Relaxed structures from a DFT study of interstitial H in amorphous InGaZnO4

They can include metastable forms and reference structures, such as a clean host or a free molecule. Learned potentials proposed many of the starting structures, and made any amorphous part.

A periodic cell (Ga24HIn24O96Zn24, charge +1), relaxed in HSE06:
169
Lattice="12.855 0 0 0 12.855 0 0 0 12.855" pbc="T T T"
O 6.496 10.095 0.022
O 5.497 7.464 0.212
O 0.717 7.554 0.248
In 2.644 7.95 0.205
O 11.245 8.668 0.291
O 8.264 7.492 0.448
O 2.942 9.975 0.535
Zn 4.715 10.784 0.928
O 0.79 4.006 0.978
O 0.206 11.001 1.049
In 7.922 11.553 0.965
Zn 11.218 10.456 1.115
Ga 5.83 0.761 1.17
Zn 7.934 3.375 1.158
Ga 6.648 8.558 1.274
In 11.641 4.149 1.425
Zn 0.692 0.465 1.482
Ga 10.289 1.034 1.485
In 4.986 5.82 1.453
O 11.106 6.062 1.513
O 9.868 2.868 1.708
Zn 2.364 3.225 1.745
Zn 12.312 7.492 1.674
O 4.353 1.753 1.833
Zn 9.36 6.678 1.884
O 6.568 4.567 1.951
O 3.395 7.243 2.011
H 3.884 8.089 2.132
O 6.093 12.013 2.073
O 2.275 12.242 2.103
O 6.989 1.916 2.165
O 7.872 9.777 2.218
O 11.823 0.578 2.377
O 5.226 9.392 2.354
O 9.078 12.792 2.386
O 3.706 4.451 2.743
In 1.366 10.524 2.772
O 1.584 1.852 2.939
O 6.296 7.036 2.867
O 10.589 10.498 3.001
In 5.476 3.095 3.079
O 0.329 8.502 3.113
In 3.294 0.673 3.331
O 8.893 5.215 3.299
O 9.907 7.812 3.415
O 11.785 3.806 3.543
Ga 9.141 9.445 3.491
Zn 7.938 0.935 3.64
Ga 7.124 5.596 3.719
In 6.235 10.806 3.747
O 2.723 9.373 3.833
Zn 10.906 12.324 3.837
Zn 9.916 3.088 3.861
O 1.411 5.966 3.929
Zn 4.989 8.112 3.874
Zn 11.83 9.417 4.142
Ga 1.758 7.833 4.22
In 0.021 1.848 4.331
Ga 3.114 5.301 4.266
O 0.005 11.174 4.338
O 4.354 12.049 4.438
O 4.446 2.001 4.623
O 5.969 4.494 4.648
Ga 0.016 4.916 4.551
O 10.88 1.386 4.699
O 8.266 2.539 4.702
In 9.842 6.287 4.848
O 3.677 7.004 4.812
O 8.099 9.861 4.942
O 7.037 12.533 4.918
O 5.455 9.467 5.23
Zn 3.649 10.414 5.183
O 0.929 3.518 5.312
O 7.803 6.7 5.391
O 11.778 6.007 5.501
In 5.321 0.494 5.816
O 11.015 8.923 5.783
O 0.823 0.628 5.891
Zn 4.856 3.545 5.923
O 10.094 11.88 5.894
O 1.277 8.067 6.016
Ga 0.624 11.7 5.989
O 3.326 4.722 6.091
Zn 8.201 11.522 6.086
In 7.101 8.549 6.308
O 2.24 10.945 6.407
O 9.446 4.85 6.503
Zn 10.529 0.913 6.55
Zn 12.334 7.67 6.562
In 7.92 2.924 6.668
Ga 10.773 10.423 6.793
Ga 1.822 3.791 6.9
In 3.969 6.852 6.905
O 5.793 2.283 7.01
Ga 7.924 5.819 7.131
Ga 1.99 9.319 7.163
O 5.986 6.91 7.287
O 8.729 1.164 7.439
O 12.43 10.953 7.387
Zn 11.326 5.194 7.489
O 3.855 9.007 7.477
O 7.141 10.39 7.535
O 11.811 1.809 7.667
O 0.623 4.87 7.727
O 4.701 12.685 7.662
Zn 0.837 1.143 7.84
O 2.51 2.339 7.782
O 8.329 7.4 8.045
O 7.38 4.333 8.144
O 11.475 7.036 8.1
In 5.135 10.744 8.242
O 9.76 10.022 8.256
In 4.402 1.843 8.608
O 2.93 6.673 8.638
O 1.274 9.095 8.793
Zn 6.712 7.232 9.148
In 10.044 8.039 9.104
Ga 11.438 2.642 9.221
Ga 8.249 10.638 9.201
O 1.022 12.556 9.238
Ga 8.593 1.064 9.254
O 11.16 4.451 9.295
In 1.212 5.856 9.424
In 12.723 10.526 9.525
In 3.194 8.562 9.664
Zn 2.763 12.046 9.749
O 3.817 10.525 9.825
O 6.943 1.654 9.868
O 6.495 11.212 9.914
O 9.852 2.122 10.002
O 4.753 3.459 9.963
O 8.976 12.239 9.98
O 0.07 2.136 10.181
In 6.816 3.804 10.171
O 5.397 8.195 10.153
O 4.073 0.665 10.327
O 8.28 9.155 10.392
O 11.29 9.094 10.464
O 6.635 5.892 10.634
O 1.905 4.421 10.745
Ga 11.174 5.47 10.837
O 12.649 6.581 10.75
O 11.814 12.003 10.822
O 9.751 6.667 10.947
In 6.057 0.051 11.016
Ga 0.282 0.436 10.954
Zn 6.338 9.58 11.084
Ga 3.569 3.927 11.307
O 3.225 7.259 11.268
O 0.919 9.696 11.293
Ga 5.055 6.723 11.422
Ga 10.135 12.289 11.464
Ga 12.559 8.273 11.7
O 1.955 12.38 11.701
Zn 9.777 2.78 11.826
In 0.635 3.227 11.923
Zn 8.162 5.966 11.934
O 8.124 3.925 12.035
In 9.532 8.763 12.027
Ga 3.269 0.788 12.092
O 11.337 4.045 12.068
O 4.515 5.099 12.349
O 2.899 2.537 12.401
O 10.088 0.937 12.521
O 0.279 1.27 12.639
Ga 1.505 10.82 12.604
O 7.185 0.388 12.7
O 9.644 10.937 12.691
O 4.646 12.657 12.759

A periodic cell (Ga24HIn24O96Zn24, charge +1), relaxed in r2SCAN:
169
Lattice="12.855 0 0 0 12.855 0 0 0 12.855" pbc="T T T"
H 5.836 10.473 0.129
O 5.503 7.52 0.166
O 0.802 7.584 0.336
O 11.324 8.711 0.346
O 8.281 7.479 0.443
In 2.786 7.859 0.437
O 2.749 9.91 0.718
O 0.865 3.938 1.005
In 8.024 11.622 1.02
Zn 8.003 3.385 1.148
Zn 11.259 10.505 1.137
O 0.219 11.193 1.068
Ga 5.854 0.758 1.159
In 5.137 5.766 1.331
Ga 6.676 8.491 1.347
O 11.14 6.072 1.434
Zn 0.688 0.428 1.469
Ga 10.341 1.088 1.506
In 11.715 4.155 1.457
Zn 4.175 11.096 1.46
Zn 2.486 3.019 1.595
O 9.903 2.906 1.729
Zn 12.343 7.486 1.721
O 4.378 1.704 1.863
Zn 9.389 6.642 1.86
O 6.684 4.591 1.959
O 7.035 1.931 2.123
O 3.514 6.914 2.118
O 7.921 9.761 2.144
O 6.217 12.07 2.12
O 5.238 9.571 2.197
O 2.587 12.1 2.169
O 11.855 0.63 2.424
O 9.144 12.836 2.428
O 3.761 4.276 2.557
O 6.344 7.139 2.817
In 1.387 10.48 2.75
O 1.573 1.71 2.86
O 10.589 10.534 3.003
In 5.542 3.097 3.101
O 0.321 8.561 3.136
O 8.945 5.232 3.305
O 9.975 7.82 3.361
In 3.313 0.703 3.456
Ga 3.033 5.654 3.466
Zn 4.609 8.202 3.51
Ga 9.157 9.43 3.456
Zn 7.938 0.95 3.641
O 11.804 3.811 3.585
Ga 7.159 5.675 3.724
O 1.255 6.039 3.717
O 2.763 9.331 3.849
In 6.276 10.791 3.752
Zn 9.9 3.149 3.882
Zn 10.845 12.365 3.851
Zn 11.815 9.459 4.166
In 0.011 1.86 4.305
Ga 1.694 7.852 4.306
O 0.036 11.18 4.305
O 4.406 12.03 4.492
O 6.008 4.532 4.624
Ga 0.083 4.9 4.591
O 10.845 1.415 4.713
O 4.48 2.032 4.658
O 8.233 2.571 4.674
In 9.933 6.32 4.837
O 3.534 6.921 4.756
O 8.079 9.85 4.886
O 7.089 12.543 4.93
O 5.401 9.362 5.063
Zn 3.693 10.383 5.243
O 1.036 3.51 5.299
O 7.864 6.688 5.375
O 11.868 6.039 5.521
In 5.381 0.509 5.85
O 10.991 8.894 5.786
O 0.838 0.645 5.856
Zn 4.833 3.657 5.908
O 10.088 11.869 5.863
Ga 0.632 11.715 5.963
O 1.247 8.084 6.074
Zn 8.201 11.481 6.095
In 6.985 8.495 6.194
O 2.249 10.969 6.4
Zn 10.514 0.908 6.548
O 9.559 4.855 6.481
O 3.436 4.706 6.574
Zn 12.323 7.69 6.634
In 7.88 2.891 6.657
Ga 10.772 10.42 6.777
Ga 1.885 3.771 6.947
In 3.891 6.75 6.878
O 5.795 2.313 6.995
Ga 8.043 5.794 7.115
O 5.94 6.899 7.214
Ga 2.012 9.348 7.183
O 8.717 1.122 7.423
O 3.865 9.02 7.416
O 12.426 10.975 7.354
Zn 11.375 5.161 7.496
O 7.156 10.341 7.484
O 11.801 1.775 7.67
O 4.732 12.671 7.69
Zn 0.825 1.124 7.828
O 2.468 2.245 7.827
O 0.576 4.778 7.753
O 7.452 4.332 8.138
O 8.332 7.365 8.056
O 11.517 7.004 8.167
In 5.124 10.689 8.215
O 9.819 10.029 8.283
In 4.395 1.835 8.59
O 2.858 6.768 8.682
O 1.231 9.128 8.782
Zn 6.643 7.137 9.04
In 10.032 8.008 9.132
Ga 8.603 1.051 9.243
Ga 11.447 2.638 9.218
Ga 8.274 10.625 9.169
O 1.018 12.537 9.236
O 11.142 4.444 9.328
In 1.181 5.837 9.414
In 12.669 10.517 9.515
Zn 2.761 12.032 9.717
In 3.098 8.584 9.755
O 3.819 10.518 9.841
O 6.952 1.639 9.851
O 4.772 3.441 9.931
O 6.511 11.156 9.871
O 9.873 2.082 10.015
O 8.969 12.228 9.994
O 5.365 8.156 10.069
O 0.081 2.127 10.176
In 6.837 3.796 10.161
O 4.101 0.628 10.346
O 8.339 9.148 10.39
O 11.305 9.049 10.511
O 6.658 5.9 10.605
O 1.929 4.403 10.742
O 12.68 6.539 10.835
O 11.82 11.995 10.84
Ga 0.306 0.423 10.942
Ga 11.182 5.454 10.879
Zn 6.416 9.459 10.938
In 6.08 0.005 10.98
O 9.772 6.661 10.983
Ga 3.594 3.893 11.274
O 0.931 9.667 11.265
Ga 5.046 6.734 11.372
O 3.23 7.305 11.381
Ga 10.14 12.308 11.467
O 1.974 12.326 11.704
Zn 9.793 2.781 11.822
Ga 12.628 8.231 11.755
In 0.639 3.225 11.918
Zn 8.169 5.971 11.92
O 8.15 3.929 12.025
Ga 3.304 0.719 12.095
O 11.361 4.015 12.095
In 9.604 8.762 12.054
O 4.596 5.07 12.262
O 2.96 2.489 12.4
O 10.094 0.948 12.546
O 0.315 1.249 12.632
Ga 1.456 10.773 12.589
O 7.191 0.375 12.673
O 6.683 10.086 12.725
O 9.686 10.952 12.709
O 4.639 12.546 12.824

A periodic cell (Ga24HIn24O96Zn24, charge +1), relaxed in HSE06:
169
Lattice="12.855 0 0 0 12.855 0 0 0 12.855" pbc="T T T"
O 4.648 12.482 0.05
H 5.856 10.61 0.082
O 5.535 7.526 0.158
O 0.76 7.511 0.289
O 11.312 8.699 0.322
O 8.294 7.474 0.409
In 2.72 7.822 0.408
O 2.663 9.855 0.746
O 0.839 3.925 1.002
In 8.071 11.617 1.035
Zn 11.24 10.486 1.131
O 0.193 11.19 1.083
Ga 5.88 0.726 1.191
Zn 8.001 3.415 1.155
In 5.143 5.793 1.319
Ga 6.663 8.525 1.329
Zn 4.088 11.036 1.428
Zn 0.685 0.427 1.475
Ga 10.351 1.104 1.507
In 11.703 4.162 1.463
O 11.135 6.063 1.514
Zn 2.464 3.03 1.602
O 9.913 2.917 1.728
Zn 12.34 7.485 1.708
O 4.4 1.67 1.874
Zn 9.378 6.671 1.86
O 6.654 4.608 1.952
O 7.031 1.965 2.112
O 3.508 6.922 2.08
O 7.954 9.727 2.079
O 5.243 9.634 2.197
O 2.549 12.084 2.184
O 6.398 12.144 2.228
O 9.176 0.001 2.438
O 11.867 0.659 2.423
O 3.748 4.284 2.545
O 6.32 7.161 2.813
In 1.345 10.478 2.766
O 1.59 1.712 2.875
O 10.561 10.532 2.997
In 5.525 3.105 3.077
O 0.306 8.562 3.138
O 8.9 5.266 3.285
In 3.32 0.696 3.436
Ga 3.027 5.673 3.433
O 9.959 7.833 3.39
Ga 9.126 9.431 3.446
Zn 4.593 8.225 3.485
Zn 7.879 0.915 3.62
O 11.816 3.795 3.584
Ga 7.132 5.69 3.725
O 1.255 6.042 3.703
O 2.738 9.327 3.831
In 6.235 10.822 3.78
Zn 10.854 12.37 3.838
Zn 9.935 3.07 3.909
Zn 11.779 9.452 4.15
In 0.042 1.864 4.321
Ga 1.679 7.852 4.31
O 0.006 11.183 4.311
O 4.386 12.038 4.49
O 4.481 2.026 4.643
O 6.002 4.515 4.605
Ga 0.08 4.904 4.573
O 10.895 1.399 4.73
O 8.254 2.528 4.691
O 3.519 6.923 4.736
In 9.925 6.291 4.806
O 8.023 9.855 4.85
O 5.372 9.368 5.05
O 7.05 12.559 4.993
Zn 3.661 10.383 5.223
O 1.023 3.526 5.314
O 7.857 6.679 5.397
O 11.87 6.059 5.474
O 11.002 8.932 5.796
In 5.333 0.514 5.862
O 0.853 0.636 5.857
Zn 4.817 3.654 5.888
O 10.067 11.866 5.88
Ga 0.611 11.714 5.963
O 1.25 8.083 6.08
Zn 8.184 11.461 6.092
In 6.947 8.485 6.169
O 2.219 10.954 6.374
O 9.614 4.872 6.457
Zn 10.52 0.904 6.558
In 7.827 2.844 6.646
O 3.433 4.713 6.574
Zn 12.303 7.692 6.606
Ga 10.774 10.438 6.795
In 3.87 6.755 6.855
O 5.755 2.305 7.01
Ga 1.887 3.781 6.951
Ga 8.123 5.775 7.116
O 5.889 6.954 7.2
Ga 2.005 9.352 7.189
O 8.736 1.148 7.442
O 3.855 9.046 7.425
O 12.417 11.004 7.383
Zn 11.398 5.174 7.497
O 7.132 10.312 7.48
O 11.822 1.75 7.685
O 4.705 12.672 7.701
Zn 0.846 1.108 7.833
O 2.475 2.257 7.832
O 0.597 4.782 7.785
O 7.469 4.316 8.1
O 11.484 7.02 8.138
O 8.324 7.325 8.082
In 5.132 10.698 8.214
O 9.791 10.018 8.27
In 4.372 1.823 8.613
O 2.858 6.778 8.664
O 1.271 9.176 8.808
Zn 6.616 7.11 9.011
In 10.022 8.009 9.12
Ga 11.471 2.629 9.217
Ga 8.276 10.623 9.175
Ga 8.642 1.056 9.251
O 11.127 4.425 9.31
O 1.064 12.542 9.267
In 1.238 5.808 9.441
In 12.681 10.522 9.531
In 3.145 8.58 9.722
Zn 2.795 12.009 9.78
O 7.002 1.653 9.866
O 3.864 10.502 9.853
O 6.528 11.179 9.857
O 9.924 2.049 10.035
O 4.787 3.406 9.959
O 8.984 12.227 9.994
In 6.846 3.794 10.141
O 5.384 8.148 10.077
O 0.097 2.136 10.189
O 4.154 0.615 10.401
O 8.338 9.158 10.397
O 11.296 9.049 10.488
O 6.645 5.875 10.587
O 1.956 4.385 10.778
Ga 11.192 5.449 10.842
O 12.685 6.535 10.78
O 11.839 12.012 10.831
Ga 0.335 0.428 10.939
Zn 6.413 9.48 10.937
In 6.133 0.022 10.969
O 9.79 6.658 10.96
Ga 3.619 3.865 11.31
O 0.886 9.673 11.287
Ga 5.056 6.743 11.374
O 3.245 7.332 11.37
Ga 10.16 12.32 11.464
Ga 12.604 8.217 11.725
O 2.01 12.303 11.74
Zn 9.806 2.79 11.821
In 0.633 3.224 11.925
Zn 8.178 5.972 11.884
O 8.156 3.93 12.011
In 9.597 8.758 12.041
Ga 3.345 0.686 12.15
O 11.373 4.036 12.088
O 4.584 5.093 12.266
O 3.005 2.462 12.432
O 10.104 0.949 12.554
O 0.367 1.244 12.622
Ga 1.417 10.768 12.606
O 7.18 0.345 12.684
O 6.662 10.132 12.719
O 9.697 10.96 12.694

A periodic cell (Ga24HIn24O96Zn24, charge +1), relaxed in r2SCAN:
169
Lattice="12.855 0 0 0 12.855 0 0 0 12.855" pbc="T T T"
O 3.261 9.961 0.098
O 5.461 7.495 0.167
O 11.359 8.853 0.412
O 8.311 7.506 0.485
In 2.965 7.95 0.468
O 0.935 7.961 0.47
Zn 4.867 10.799 0.756
O 0.873 3.836 1.044
In 7.912 11.527 0.953
Ga 5.824 0.755 1.129
O 0.502 11.154 1.075
Zn 8.004 3.363 1.186
Zn 11.32 10.764 1.172
In 5.138 5.729 1.31
Ga 6.659 8.509 1.311
Zn 0.448 0.424 1.369
Ga 10.119 0.962 1.396
In 11.725 4.14 1.48
O 11.217 6.09 1.468
Zn 2.508 2.908 1.555
Zn 12.383 7.549 1.712
O 4.27 1.659 1.847
O 9.934 2.809 1.762
Zn 9.443 6.667 1.884
O 6.635 4.519 1.975
O 6.052 12.014 2.049
O 11.544 12.836 1.974
O 6.958 1.907 2.149
O 3.508 6.847 2.114
O 5.196 9.448 2.243
O 7.848 9.764 2.254
O 2.891 11.664 2.32
O 8.94 12.775 2.375
O 3.712 4.211 2.586
H 3.58 11.057 2.64
O 1.491 1.381 2.812
O 6.327 7.047 2.801
In 1.25 10.426 2.907
O 10.583 10.457 3.039
In 5.468 3.055 3.111
O 8.938 5.226 3.246
O 0.271 8.525 3.256
In 3.351 0.562 3.43
Ga 2.994 5.619 3.451
O 9.988 7.798 3.454
Ga 9.13 9.403 3.49
Zn 7.89 0.916 3.649
O 11.884 3.75 3.616
Zn 4.662 8.086 3.559
Ga 7.153 5.613 3.702
O 1.226 6.028 3.722
In 6.24 10.748 3.712
Zn 10.93 12.25 3.843
Zn 10.062 2.953 3.855
O 2.735 9.278 3.873
Zn 11.695 9.325 4.225
Ga 1.701 7.803 4.362
O 12.809 11.214 4.382
In 0.223 1.87 4.474
O 11.089 1.254 4.578
Ga 0.083 4.906 4.642
O 4.38 11.935 4.569
O 4.414 1.968 4.654
O 8.448 2.442 4.703
O 6.141 4.373 4.677
O 3.542 6.84 4.777
In 9.874 6.222 4.86
O 7.036 12.498 4.899
O 5.462 9.286 5.035
O 8.138 9.828 4.969
O 1.167 3.572 5.312
Zn 3.724 10.24 5.339
O 7.82 6.643 5.372
O 11.819 5.995 5.576
In 5.349 0.458 5.866
Zn 4.835 3.638 5.913
O 11.001 8.892 5.923
O 10.053 11.894 5.88
O 0.985 0.621 5.954
Ga 0.622 11.707 6.043
O 1.257 7.988 6.126
Zn 8.172 11.49 6.091
In 7.031 8.494 6.21
O 2.191 10.873 6.402
Zn 10.527 0.92 6.478
O 9.488 4.852 6.549
In 7.906 2.95 6.611
O 3.535 4.718 6.706
Zn 12.324 7.67 6.697
Ga 10.731 10.461 6.823
O 5.828 2.275 6.945
In 3.937 6.779 6.947
Ga 1.943 3.84 7.024
Ga 7.921 5.823 7.154
Ga 2.023 9.263 7.231
O 6.002 6.907 7.295
O 3.899 9.031 7.252
O 8.744 1.174 7.38
O 12.351 11.085 7.409
Zn 11.328 5.191 7.536
O 7.144 10.346 7.512
O 11.806 1.898 7.564
O 0.596 4.848 7.733
O 4.707 12.647 7.71
Zn 0.827 1.195 7.883
O 2.486 2.293 7.867
O 7.385 4.327 8.139
O 8.385 7.386 8.063
In 5.12 10.649 8.235
O 11.603 7 8.292
O 9.808 10.053 8.343
In 4.445 1.888 8.555
O 2.791 6.916 8.692
O 1.132 9.109 8.775
Zn 6.734 7.317 9.129
Ga 8.599 1.11 9.194
Ga 11.46 2.695 9.167
In 10.064 8.041 9.177
Ga 8.231 10.624 9.2
O 0.99 12.564 9.221
O 11.255 4.512 9.395
In 1.09 5.962 9.403
In 12.647 10.566 9.519
Zn 2.778 12.136 9.589
O 3.695 10.531 9.722
O 6.95 1.695 9.829
O 9.857 2.191 9.926
O 4.76 3.501 9.899
O 6.466 11.15 9.911
In 2.92 8.656 9.955
O 8.912 12.276 9.955
O 0.09 2.145 10.113
O 5.343 8.229 10.111
In 6.82 3.856 10.174
O 4.102 0.672 10.251
O 8.321 9.145 10.417
O 6.693 5.963 10.614
O 11.321 9.105 10.566
O 1.879 4.474 10.697
O 11.779 12.041 10.822
Ga 0.282 0.446 10.92
In 6.114 0.058 10.954
Ga 11.229 5.534 10.953
O 12.732 6.625 11.002
O 9.798 6.706 11.025
Zn 6.372 9.511 11.082
Ga 3.553 3.97 11.211
O 1 9.742 11.226
Ga 5.041 6.747 11.341
O 3.197 7.221 11.404
Ga 10.084 12.339 11.425
O 1.96 12.431 11.684
Zn 9.788 2.851 11.757
Ga 12.666 8.372 11.841
In 0.632 3.265 11.884
Zn 8.187 6.014 11.949
Ga 3.312 0.804 11.969
O 8.151 3.969 12.064
O 11.371 4.055 12.13
In 9.623 8.838 12.101
O 4.634 5.049 12.224
O 2.922 2.546 12.328
O 9.986 1.016 12.429
Ga 1.702 10.795 12.547
O 0.209 1.313 12.582
O 7.207 0.388 12.679
O 9.68 11.005 12.697
O 4.681 12.695 12.681
O 6.621 10.051 12.846

A periodic cell (Ga24HIn24O96Zn24, charge +1), relaxed in HSE06:
169
Lattice="12.855 0 0 0 12.855 0 0 0 12.855" pbc="T T T"
O 5.489 7.489 0.168
O 3.202 9.945 0.197
O 0.904 7.859 0.406
In 2.912 7.924 0.422
O 11.355 8.845 0.391
O 8.325 7.513 0.466
Zn 4.852 10.785 0.758
In 7.904 11.523 0.949
O 0.846 3.817 1.041
Ga 5.825 0.745 1.146
O 0.487 11.152 1.111
Zn 7.984 3.369 1.178
Zn 11.31 10.753 1.17
In 5.139 5.752 1.314
Ga 6.663 8.522 1.302
Zn 0.435 0.436 1.389
Ga 10.103 0.962 1.392
In 11.71 4.14 1.473
O 11.212 6.078 1.518
Zn 2.495 2.919 1.563
Zn 12.383 7.543 1.693
O 9.93 2.809 1.756
O 4.274 1.656 1.857
Zn 9.442 6.688 1.885
O 11.532 0.005 1.985
O 6.612 4.526 1.966
O 3.491 6.854 2.076
O 6.06 12.01 2.062
O 6.94 1.919 2.152
O 7.861 9.76 2.229
O 5.22 9.463 2.259
O 2.869 11.688 2.361
O 8.92 12.782 2.358
O 3.694 4.22 2.591
H 3.565 11.083 2.653
O 1.491 1.387 2.843
O 6.308 7.049 2.804
In 1.247 10.44 2.927
O 10.573 10.464 3.041
In 5.453 3.071 3.096
O 8.909 5.257 3.239
O 0.281 8.532 3.235
In 3.357 0.583 3.435
Ga 2.981 5.644 3.423
O 9.98 7.813 3.47
Zn 4.651 8.107 3.548
Ga 9.118 9.413 3.487
Zn 7.877 0.92 3.645
O 11.885 3.739 3.601
Ga 7.136 5.623 3.702
O 1.221 6.034 3.733
In 6.233 10.754 3.72
Zn 10.962 12.249 3.848
Zn 10.078 2.917 3.856
O 2.721 9.291 3.876
Zn 11.684 9.309 4.195
Ga 1.692 7.815 4.364
O 12.812 11.213 4.396
In 0.234 1.866 4.501
O 11.112 1.25 4.598
O 4.432 1.972 4.646
Ga 0.066 4.903 4.619
O 4.384 11.966 4.572
O 8.458 2.434 4.717
O 6.13 4.378 4.657
In 9.859 6.216 4.844
O 3.527 6.861 4.753
O 8.095 9.83 4.944
O 7.032 12.502 4.909
O 5.436 9.308 5.052
O 1.123 3.576 5.335
Zn 3.712 10.274 5.319
O 7.817 6.66 5.377
O 11.799 5.985 5.552
In 5.36 0.477 5.861
Zn 4.841 3.635 5.905
O 11.012 8.918 5.904
O 10.059 11.889 5.908
O 0.983 0.608 5.968
O 1.246 8.002 6.128
Zn 8.177 11.477 6.079
Ga 0.621 11.699 6.056
In 7.006 8.499 6.207
O 2.194 10.867 6.396
Zn 10.53 0.921 6.493
O 9.477 4.85 6.523
In 7.905 2.949 6.613
O 3.52 4.725 6.648
Zn 12.301 7.661 6.671
Ga 10.75 10.458 6.836
In 3.932 6.77 6.904
O 5.821 2.281 6.958
Ga 1.938 3.858 7.02
Ga 7.945 5.825 7.14
Ga 2.015 9.27 7.231
O 5.975 6.917 7.261
O 3.889 9.026 7.33
O 8.755 1.206 7.396
O 12.379 11.045 7.433
Zn 11.328 5.202 7.536
O 7.13 10.342 7.511
O 11.823 1.879 7.581
O 4.723 12.667 7.694
O 0.619 4.869 7.769
Zn 0.849 1.187 7.897
O 2.492 2.315 7.865
O 7.388 4.333 8.125
O 8.352 7.378 8.071
O 11.521 7.019 8.242
In 5.137 10.696 8.235
O 9.781 10.04 8.317
In 4.427 1.878 8.559
O 2.845 6.849 8.673
O 1.225 9.13 8.827
Zn 6.691 7.259 9.097
Ga 8.614 1.111 9.204
Ga 11.469 2.682 9.171
In 10.031 8.048 9.167
Ga 8.24 10.634 9.197
O 1.014 12.56 9.242
O 11.228 4.491 9.368
In 1.174 5.927 9.442
In 12.676 10.55 9.546
Zn 2.78 12.09 9.67
In 3.088 8.609 9.832
O 3.768 10.529 9.762
O 6.975 1.695 9.853
O 9.878 2.173 9.937
O 4.77 3.471 9.921
O 6.491 11.18 9.907
O 8.936 12.276 9.944
O 0.091 2.145 10.132
O 5.372 8.215 10.121
In 6.824 3.844 10.156
O 4.117 0.668 10.264
O 8.337 9.17 10.425
O 11.31 9.094 10.538
O 6.68 5.934 10.607
O 1.901 4.452 10.742
O 11.779 12.049 10.806
Ga 0.287 0.441 10.921
Ga 11.235 5.53 10.904
O 12.732 6.622 10.929
In 6.119 0.068 10.964
O 9.806 6.701 11.006
Zn 6.399 9.528 11.066
Ga 3.576 3.945 11.242
O 0.925 9.785 11.274
Ga 5.06 6.737 11.359
O 3.227 7.247 11.369
Ga 10.092 12.339 11.423
O 1.979 12.418 11.7
Zn 9.796 2.854 11.755
Ga 12.653 8.36 11.806
In 0.624 3.254 11.894
Zn 8.198 6.012 11.924
Ga 3.322 0.796 11.985
O 8.15 3.965 12.052
O 11.38 4.072 12.114
In 9.631 8.84 12.091
O 4.622 5.061 12.242
O 9.989 1.012 12.429
O 2.944 2.532 12.352
O 0.247 1.299 12.581
Ga 1.676 10.796 12.575
O 7.196 0.378 12.687
O 9.675 11.008 12.695
O 4.687 12.689 12.694
O 6.601 10.059 12.843
